Relaxed surfaces of PtGeSe (P213)

Miller indices refer to the conventional cell with roughly a = 6.1 Å. A slab's termination, or an adsorbate's site, needn't be the most stable one. Unless it was free, the lattice is the bulk crystal's, which may come from another functional.

A (100) slab (8 Ge, 8 Pt and 8 Se atoms), relaxed in r2SCAN:
24
Lattice="6.0612 0 0 0 6.0612 0 0 0 24.7442" pbc="T T F"
Se 2.118 0.948 7.056
Pt 5.85 0.24 7.662
Ge 0.716 4.168 7.68
Pt 2.849 3.153 7.994
Ge 3.656 5.485 8.344
Se 5.194 2.431 8.436
Ge 2.307 2.082 10.204
Se 0.8 5.084 10.216
Pt 3.113 5.92 10.784
Pt 0.051 2.783 10.942
Ge 5.357 0.514 11.508
Se 3.76 3.558 11.533
Se 2.301 0.527 13.211
Ge 0.705 3.545 13.237
Pt 6.011 5.814 13.802
Pt 2.948 2.889 13.96
Se 5.261 2.053 14.528
Ge 3.754 5.113 14.54
Se 0.868 5.462 16.308
Ge 2.406 2.454 16.4
Pt 3.212 0.122 16.75
Ge 5.346 1.137 17.065
Pt 0.212 3.271 17.082
Se 3.943 3.979 17.688

A (110) slab (12 Ge, 12 Pt and 12 Se atoms), relaxed in r2SCAN:
36
Lattice="6.0612 0 0 0 8.5719 0 0 0 26.9605" pbc="T T F"
Se 0.749 1.26 7.116
Se 5.339 5.587 7.923
Pt 2.969 2.017 8.267
Pt 3.059 6.472 8.314
Ge 0.838 7.516 8.333
Ge 5.343 2.069 9.047
Ge 2.277 4.217 9.037
Pt 0.049 4.22 10.135
Pt 6.009 0.016 10.321
Ge 3.793 7.594 10.316
Se 2.317 0.975 10.352
Se 3.712 4.281 11.169
Se 0.71 6.382 11.402
Ge 0.684 3.175 12.35
Pt 3.064 6.47 12.383
Se 5.332 1.171 12.469
Pt 2.969 2.163 12.493
Ge 5.334 6.423 13.402
Ge 2.303 0.006 13.559
Pt 5.999 4.266 14.468
Se 2.301 5.258 14.491
Ge 3.715 3.254 14.61
Pt 0.033 8.531 14.577
Se 3.741 0.047 15.559
Se 0.682 2.148 15.791
Se 5.348 5.454 16.609
Pt 2.979 6.413 16.639
Ge 0.762 7.406 16.645
Pt 3.079 2.208 16.826
Ge 5.308 2.212 17.923
Ge 2.313 4.359 17.913
Ge 3.869 7.485 18.627
Pt 0.029 8.528 18.647
Pt 5.999 4.412 18.694
Se 2.309 0.842 19.038
Se 3.779 5.168 19.845

A (201) slab (16 Ge, 16 Pt and 16 Se atoms), relaxed in r2SCAN:
48
Lattice="6.0612 0 0 0 13.5534 0 0 0 24.5161" pbc="T T F"
Ge 5.955 12.63 7.125
Se 5.27 7.063 7.679
Pt 5.963 1.36 7.765
Se 0.855 3.678 7.757
Pt 3.025 8.07 7.855
Ge 0.777 8.86 7.869
Se 3.58 1.569 8.24
Se 2.294 11.922 8.407
Pt 5.984 10.896 8.845
Pt 3.098 3.966 8.9
Ge 3.706 10.002 9.179
Ge 2.274 6.214 9.321
Ge 5.402 4.281 9.68
Ge 0.656 0.989 10.011
Pt 0.033 6.639 10.223
Pt 2.918 0.047 10.254
Se 5.281 12.617 10.551
Se 0.689 9.126 10.677
Se 3.73 7.072 11.133
Se 2.279 3.682 11.284
Pt 5.991 2.711 11.539
Pt 3.043 9.566 11.539
Ge 3.707 1.783 11.888
Ge 2.254 11.892 11.941
Ge 0.676 6.349 12.629
Ge 5.285 9.793 12.575
Pt 2.961 5.421 12.977
Pt 0.013 12.119 12.977
Se 5.31 4.45 13.233
Se 0.699 1.06 13.383
Se 3.72 12.559 13.839
Se 2.25 9.068 13.966
Pt 3.063 1.493 14.294
Pt 5.949 8.085 14.262
Ge 3.686 7.143 14.505
Ge 2.371 3.851 14.836
Ge 5.304 1.918 15.195
Ge 0.676 11.683 15.337
Pt 0.068 4.166 15.616
Pt 2.954 10.789 15.671
Se 5.325 9.763 16.109
Se 0.549 6.563 16.277
Ge 3.807 12.825 16.647
Pt 6.056 0.062 16.661
Se 2.24 1.069 16.837
Se 3.886 4.454 16.759
Pt 2.933 6.772 16.751
Ge 2.925 9.055 17.391

A (302) slab (28 Ge, 28 Pt and 28 Se atoms), relaxed in r2SCAN:
84
Lattice="6.0612 0 0 0 21.8541 0 0 0 26.3808" pbc="T T F"
Se 2.351 14.352 7.309
Ge 6.042 3.751 7.446
Se 5.311 19.882 7.366
Pt 3.063 20.841 7.646
Ge 0.825 21.678 7.72
Pt 6.028 5.958 8.349
Pt 3.042 16.504 8.395
Se 2.343 2.852 8.57
Se 0.907 8.257 8.688
Ge 2.333 18.776 8.81
Pt 6.025 1.771 8.876
Se 3.637 6.116 8.855
Se 5.422 11.6 8.981
Ge 3.753 0.817 9.086
Ge 0.864 13.499 9.083
Ge 5.263 16.855 9.139
Pt 3.081 12.569 9.236
Pt 0.049 19.08 9.78
Pt 3.12 8.417 9.9
Ge 0.713 5.266 10.518
Se 0.745 21.569 10.452
Pt 2.97 4.297 10.607
Ge 2.352 10.671 10.582
Ge 5.451 8.614 10.691
Pt 5.989 15.076 10.716
Se 2.248 16.056 10.656
Se 5.32 3.29 10.755
Se 3.72 19.445 10.798
Ge 3.742 14.084 11.016
Pt 3.083 0.091 11.378
Pt 0.086 10.868 11.527
Ge 2.314 2.374 12.056
Ge 0.682 18.59 12.138
Se 2.36 7.744 12.17
Pt 6.046 6.755 12.276
Se 0.704 13.211 12.34
Ge 5.326 0.222 12.386
Ge 3.761 5.755 12.507
Se 3.784 11.111 12.543
Pt 2.954 17.635 12.51
Se 5.322 16.628 12.632
Pt 0.038 2.489 13.072
Pt 3.069 13.482 13.309
Se 2.291 21.197 13.749
Se 0.754 4.859 13.838
Ge 0.73 10.216 13.874
Pt 5.985 20.189 13.871
Se 3.734 2.759 14.041
Ge 2.295 15.748 13.995
Pt 3.015 9.215 14.105
Se 5.391 8.226 14.211
Ge 3.713 19.235 14.243
Ge 5.344 13.597 14.324
Pt 3.116 5.102 14.854
Pt 0.053 15.879 15.002
Ge 0.712 1.886 15.365
Se 2.289 12.681 15.626
Se 0.689 18.379 15.583
Pt 2.958 0.894 15.665
Ge 2.42 7.357 15.69
Se 5.278 21.769 15.725
Ge 5.383 5.299 15.799
Pt 6.001 11.674 15.774
Ge 3.744 10.704 15.863
Se 3.776 16.256 15.928
Pt 0.089 7.554 16.481
Pt 3.079 18.745 16.6
Pt 0.051 3.401 17.145
Ge 2.233 20.969 17.242
Ge 3.894 2.471 17.298
Ge 0.722 15.153 17.294
Se 2.391 4.37 17.4
Se 0.606 9.854 17.525
Pt 2.994 14.199 17.505
Ge 5.364 19.049 17.571
Se 3.937 7.714 17.693
Se 5.373 13.118 17.811
Pt 2.997 10.012 18.031
Pt 0.011 21.32 17.986
Ge 3.856 16.146 18.661
Pt 0.033 16.983 18.735
Ge 3.011 12.219 18.935
Se 2.281 17.943 19.015
Se 5.382 1.618 19.072
